Relaxed surfaces of Sc2Ti3Si4 (Pnma)

Miller indices refer to the conventional cell with roughly a = 6.7 Å, b = 13.0 Å, c = 6.8 Å. A slab's termination, or an adsorbate's site, needn't be the most stable one. Unless it was free, the lattice is the bulk crystal's, which may come from another functional.

A (101) slab (16 Sc, 32 Si and 24 Ti atoms, net moment 15 μB), relaxed in r2SCAN:
72
Lattice="9.5478 0 0 0 13.0019 0 0 0 25.2047" pbc="T T F"
Si 8.709 9.751 7.502
Si 5.019 9.751 8.469
Si 2.647 9.751 8.597
Sc 0.749 7.76 8.698
Ti 7.048 8.282 8.689
Ti 7.048 11.22 8.689
Sc 0.749 11.743 8.698
Sc 5.396 1.206 8.901
Sc 5.396 5.295 8.901
Si 2.77 0.642 9.255
Si 2.77 5.859 9.255
Si 8.034 0.547 9.363
Si 8.034 5.954 9.363
Ti 3.052 3.25 9.465
Ti 7.955 3.25 9.569
Si 8.788 9.751 9.915
Ti 3.914 8.09 10.109
Ti 3.914 11.412 10.109
Ti 0.639 1.648 10.279
Ti 0.639 4.853 10.279
Si 5.487 3.25 10.578
Si 6.137 7.04 10.819
Si 6.137 12.463 10.819
Ti 6.323 9.751 10.94
Ti 1.614 9.751 10.996
Si 1.755 7.021 11.196
Si 1.755 12.482 11.196
Sc 8.707 7.702 11.712
Sc 8.707 11.8 11.712
Sc 3.89 1.273 11.813
Ti 7.189 1.64 11.784
Ti 7.189 4.861 11.784
Sc 3.89 5.228 11.813
Si 1.991 3.25 11.878
Si 9.115 3.25 11.947
Si 3.99 9.751 12.137
Si 5.558 3.25 13.068
Si 0.433 9.751 13.257
Si 7.557 9.751 13.326
Sc 5.658 7.774 13.392
Ti 2.359 8.141 13.421
Ti 2.359 11.362 13.421
Sc 5.658 11.729 13.392
Sc 0.841 1.201 13.492
Sc 0.841 5.3 13.492
Si 7.793 0.52 14.008
Si 7.793 5.981 14.008
Ti 7.934 3.25 14.209
Ti 3.225 3.25 14.265
Si 3.411 0.539 14.386
Si 3.411 5.962 14.386
Si 4.061 9.751 14.627
Ti 8.909 8.149 14.926
Ti 8.909 11.354 14.926
Ti 5.633 1.589 15.096
Ti 5.633 4.912 15.096
Si 0.76 3.25 15.29
Ti 1.593 9.751 15.635
Ti 6.496 9.751 15.74
Si 1.514 7.048 15.842
Si 1.514 12.455 15.842
Si 6.778 7.143 15.95
Si 6.778 12.36 15.95
Sc 4.152 7.707 16.304
Sc 4.152 11.796 16.304
Sc 8.799 1.259 16.507
Ti 2.5 1.781 16.516
Ti 2.5 4.719 16.516
Sc 8.799 5.242 16.507
Si 6.901 3.25 16.608
Si 4.529 3.25 16.736
Si 0.839 3.25 17.703

A (101) slab with H added as an adsorbate (1 H, 16 Sc, 32 Si and 24 Ti atoms, net moment 14.3 μB), relaxed in r2SCAN with the first 36 atoms held:
73
Lattice="9.5478 0 0 0 13.0019 0 0 0 25.2047" pbc="T T F"
Si 8.709 9.751 6.252
Si 5.019 9.751 7.219
Si 2.647 9.751 7.347
Sc 0.749 7.76 7.448
Ti 7.048 8.282 7.439
Ti 7.048 11.22 7.439
Sc 0.749 11.743 7.448
Sc 5.396 1.206 7.651
Sc 5.396 5.295 7.651
Si 2.77 0.642 8.005
Si 2.77 5.859 8.005
Si 8.034 0.547 8.113
Si 8.034 5.954 8.113
Ti 3.052 3.25 8.215
Ti 7.955 3.25 8.319
Si 8.788 9.751 8.665
Ti 3.914 8.09 8.859
Ti 3.914 11.412 8.859
Ti 0.639 1.648 9.029
Ti 0.639 4.853 9.029
Si 5.487 3.25 9.328
Si 6.137 7.04 9.569
Si 6.137 12.463 9.569
Ti 1.614 9.751 9.746
Ti 6.323 9.751 9.69
Si 1.755 7.021 9.946
Si 1.755 12.482 9.946
Ti 7.189 1.64 10.534
Ti 7.189 4.861 10.534
Sc 8.707 7.702 10.462
Sc 8.707 11.8 10.462
Sc 3.89 1.273 10.563
Si 1.991 3.25 10.628
Sc 3.89 5.228 10.563
Si 9.115 3.25 10.697
Si 3.99 9.751 10.887
Si 5.556 3.251 11.818
Si 0.43 9.751 11.979
Sc 5.654 7.775 12.143
Si 7.554 9.751 12.072
Sc 5.654 11.728 12.143
Sc 0.839 1.194 12.242
Sc 0.838 5.306 12.242
Ti 2.355 8.143 12.17
Ti 2.355 11.36 12.17
Si 7.792 0.518 12.761
Si 7.792 5.983 12.761
Ti 3.225 3.251 13.012
Ti 7.93 3.251 12.958
Si 3.409 0.535 13.135
Si 3.409 5.966 13.135
Si 4.056 9.752 13.379
Ti 8.914 8.173 13.679
Ti 8.914 11.33 13.679
Ti 5.631 1.587 13.845
Ti 5.631 4.914 13.845
Si 0.759 3.25 14.035
Ti 1.573 9.751 14.382
Ti 6.499 9.751 14.497
Si 1.511 7.042 14.58
Si 1.511 12.46 14.58
Si 6.789 7.138 14.69
Si 6.789 12.365 14.691
H 9.115 9.751 14.83
Sc 4.154 7.714 15.052
Sc 4.153 11.789 15.052
Sc 8.797 1.26 15.252
Ti 2.5 1.78 15.263
Ti 2.5 4.72 15.263
Sc 8.797 5.241 15.252
Si 6.899 3.25 15.356
Si 4.527 3.251 15.486
Si 0.841 3.251 16.447
